Relaxed crystal structures

Cs2Ag2TiTe4 (C222), relaxed in r2SCAN+rVV10:
{"group": "C222", "cell": {"a": 6.502, "b": 15.017, "c": 6.483}, "sites": [["Cs", "4k", 0.25, 0.25, 0.2654], ["Ag", "2a", 0, 0, 0], ["Ag", "2c", 0.5, 0, 0.5], ["Ti", "2b", 0, 0.5, 0], ["Te", "8l", 0.2323, 0.3955, 0.7692]]}

CsAgCd2Te3 (P42/mmc), relaxed in r2SCAN+rVV10:
{"group": "P4_2/mmc", "cell": {"a": 7.977, "c": 8.033}, "sites": [["Cs", "2c", 0, 0.5, 0], ["Ag", "2e", 0, 0, 0.25], ["Cd", "4k", 0.2403, 0.5, 0.5], ["Te", "2f", 0.5, 0.5, 0.25], ["Te", "4j", 0.2436, 0, 0]]}

CsAgCd2Te3 (Ama2), relaxed in r2SCAN+rVV10:
{"group": "Ama2", "cell": {"a": 7.975, "b": 11.376, "c": 11.262}, "sites": [["Cs", "4b", 0.25, 0.2287, 0.75], ["Ag", "4b", 0.25, 0.8767, 0.6287], ["Cd", "4b", 0.25, 0.1186, 0.3788], ["Cd", "4a", 0, 0, 0.0092], ["Te", "4a", 0, 0, 0.5073], ["Te", "4b", 0.25, 0.8725, 0.8806], ["Te", "4b", 0.25, 0.1305, 0.1281]]}

CsCuZn2Te3 (P42/mmc), relaxed in r2SCAN+rVV10:
{"group": "P4_2/mmc", "cell": {"a": 7.478, "c": 7.504}, "sites": [["Cs", "2c", 0, 0.5, 0], ["Cu", "2e", 0, 0, 0.25], ["Zn", "4k", 0.239, 0.5, 0.5], ["Te", "2f", 0.5, 0.5, 0.25], ["Te", "4j", 0.2422, 0, 0]]}

CsInGe2Te6 (P1), relaxed in r2SCAN+rVV10:
{"group": "P1", "cell": {"a": 7.313, "b": 7.184, "c": 7.378, "alpha": 97.93, "beta": 101.02, "gamma": 101.72}, "sites": [["Cs", "1a", 0, 0, 0], ["In", "1a", 0.1771, 0.4647, 0.6061], ["Ge", "1a", 0.586, 0.1933, 0.4601], ["Ge", "1a", 0.4421, 0.6237, 0.1865], ["Te", "1a", 0.433, 0.7616, 0.88], ["Te", "1a", 0.8379, 0.4179, 0.7379], ["Te", "1a", 0.7189, 0.8819, 0.4263], ["Te", "1a", 0.5634, 0.3061, 0.1373], ["Te", "1a", 0.1014, 0.5588, 0.2467], ["Te", "1a", 0.2618, 0.1026, 0.5517]]}

CsInSn2Te6 (P1), relaxed in r2SCAN+rVV10:
{"group": "P1", "cell": {"a": 7.455, "b": 7.421, "c": 7.498, "alpha": 99.17, "beta": 100.57, "gamma": 100.53}, "sites": [["Cs", "1a", 0, 0, 0], ["In", "1a", 0.1784, 0.4614, 0.5995], ["Sn", "1a", 0.5951, 0.186, 0.4584], ["Sn", "1a", 0.4468, 0.6109, 0.1748], ["Te", "1a", 0.4315, 0.7545, 0.8574], ["Te", "1a", 0.8546, 0.4279, 0.7436], ["Te", "1a", 0.7401, 0.8649, 0.4275], ["Te", "1a", 0.5543, 0.271, 0.1078], ["Te", "1a", 0.0969, 0.5563, 0.251], ["Te", "1a", 0.2548, 0.1048, 0.5528]]}

CsAgMg2Te3 (P42/mmc), relaxed in r2SCAN+rVV10:
{"group": "P4_2/mmc", "cell": {"a": 7.875, "c": 8.027}, "sites": [["Cs", "2c", 0, 0.5, 0], ["Ag", "2e", 0, 0, 0.25], ["Mg", "4k", 0.2402, 0.5, 0.5], ["Te", "2f", 0.5, 0.5, 0.25], ["Te", "4j", 0.2474, 0, 0]]}

CsAgMg2Te3 (Ama2), relaxed in r2SCAN+rVV10:
{"group": "Ama2", "cell": {"a": 7.875, "b": 11.104, "c": 11.369}, "sites": [["Cs", "4b", 0.25, 0.2264, 0.75], ["Ag", "4b", 0.25, 0.8724, 0.6323], ["Mg", "4b", 0.25, 0.1198, 0.3858], ["Mg", "4a", 0, 0, 0.0146], ["Te", "4a", 0, 0, 0.5081], ["Te", "4b", 0.25, 0.8749, 0.8858], ["Te", "4b", 0.25, 0.1195, 0.141]]}

CsCuHg2Te3 (P42/mmc), relaxed in r2SCAN+rVV10:
{"group": "P4_2/mmc", "cell": {"a": 7.869, "c": 7.753}, "sites": [["Cs", "2c", 0, 0.5, 0], ["Cu", "2e", 0, 0, 0.25], ["Hg", "4k", 0.2326, 0.5, 0.5], ["Te", "2f", 0.5, 0.5, 0.25], ["Te", "4j", 0.2252, 0, 0]]}

CsTlSn2Te6 (P1), relaxed in r2SCAN+rVV10:
{"group": "P1", "cell": {"a": 7.478, "b": 7.404, "c": 7.526, "alpha": 98.84, "beta": 100.68, "gamma": 100.64}, "sites": [["Cs", "1a", 0, 0, 0], ["Tl", "1a", 0.1758, 0.4602, 0.6043], ["Sn", "1a", 0.5907, 0.1844, 0.4625], ["Sn", "1a", 0.4453, 0.613, 0.1782], ["Te", "1a", 0.4321, 0.7626, 0.8648], ["Te", "1a", 0.8439, 0.4264, 0.7501], ["Te", "1a", 0.7374, 0.8643, 0.4327], ["Te", "1a", 0.5586, 0.2754, 0.1146], ["Te", "1a", 0.093, 0.5533, 0.2449], ["Te", "1a", 0.2475, 0.0923, 0.5458]]}

CsGaSn2Te6 (P1), relaxed in r2SCAN+rVV10:
{"group": "P1", "cell": {"a": 7.381, "b": 7.399, "c": 7.361, "alpha": 100.48, "beta": 99.92, "gamma": 100.27}, "sites": [["Cs", "1a", 0, 0, 0], ["Ga", "1a", 0.1846, 0.4588, 0.5998], ["Sn", "1a", 0.6045, 0.1914, 0.4598], ["Sn", "1a", 0.4479, 0.6048, 0.1736], ["Te", "1a", 0.4234, 0.7379, 0.8462], ["Te", "1a", 0.8796, 0.4364, 0.7414], ["Te", "1a", 0.746, 0.865, 0.4253], ["Te", "1a", 0.5516, 0.2601, 0.0986], ["Te", "1a", 0.1049, 0.5569, 0.2757], ["Te", "1a", 0.2622, 0.1252, 0.5639]]}

CsIn3Te5 (Cm), relaxed in r2SCAN+rVV10:
{"group": "Cm", "cell": {"a": 18.619, "b": 4.437, "c": 8.7, "beta": 102.38}, "sites": [["Cs", "2a", 0, 0, 0], ["In", "2a", 0.2618, 0, 0.8873], ["In", "2a", 0.2794, 0, 0.3923], ["In", "2a", 0.5914, 0, 0.5401], ["Te", "2a", 0.6622, 0, 0.8611], ["Te", "2a", 0.6808, 0, 0.3162], ["Te", "2a", 0.3633, 0, 0.1676], ["Te", "2a", 0.3606, 0, 0.6946], ["Te", "2a", 0.001, 0, 0.4838]]}

CsInSn2Te6 (P1), relaxed in PBEsol:
{"group": "P1", "cell": {"a": 7.368, "b": 7.362, "c": 7.428, "alpha": 99.25, "beta": 100.49, "gamma": 100.45}, "sites": [["Cs", "1a", 0, 0, 0], ["In", "1a", 0.1744, 0.4613, 0.6016], ["Sn", "1a", 0.5955, 0.1869, 0.4593], ["Sn", "1a", 0.4445, 0.6149, 0.1745], ["Te", "1a", 0.4249, 0.7644, 0.8557], ["Te", "1a", 0.8523, 0.4262, 0.7554], ["Te", "1a", 0.7495, 0.8674, 0.4227], ["Te", "1a", 0.5581, 0.2735, 0.1053], ["Te", "1a", 0.0868, 0.5524, 0.2474], ["Te", "1a", 0.2494, 0.1001, 0.5528]]}

CsInSn2Te6 (P1), relaxed in r2SCAN+rVV10:
{"group": "P1", "cell": {"a": 7.474, "b": 7.442, "c": 14.94, "alpha": 99.81, "beta": 99.99, "gamma": 100.64}, "sites": [["Cs", "1a", 0, 0, 0], ["Cs", "1a", -0.0151, 0.0034, 0.5074], ["In", "1a", 0.1743, 0.4557, 0.3054], ["Sn", "1a", 0.5922, 0.1868, 0.2367], ["Sn", "1a", 0.4407, 0.6066, 0.094], ["Sn", "1a", 0.1677, 0.4556, 0.806], ["In", "1a", 0.5903, 0.1821, 0.7286], ["Sn", "1a", 0.4525, 0.6042, 0.5934], ["Te", "1a", 0.4166, 0.7526, 0.4357], ["Te", "1a", 0.8524, 0.4286, 0.3794], ["Te", "1a", 0.7377, 0.8664, 0.2145], ["Te", "1a", 0.5612, 0.2735, 0.0612], ["Te", "1a", 0.0914, 0.548, 0.1307], ["Te", "1a", 0.2458, 0.0972, 0.2757], ["Te", "1a", 0.4303, 0.7455, 0.9324], ["Te", "1a", 0.8474, 0.4387, 0.8738], ["Te", "1a", 0.7342, 0.8595, 0.7203], ["Te", "1a", 0.5307, 0.2575, 0.5515], ["Te", "1a", 0.1011, 0.5649, 0.6368], ["Te", "1a", 0.251, 0.1096, 0.7868]]}

CsInSn2Te6 (P-31m), relaxed in r2SCAN+rVV10:
{"group": "P-31m", "cell": {"a": 7.215, "c": 9.325}, "sites": [["Cs", "1b", 0, 0, 0.5], ["In", "1a", 0, 0, 0], ["Sn", "2c", "1/3", "2/3", 0], ["Te", "6k", 0.3409, 0, 0.1836]]}
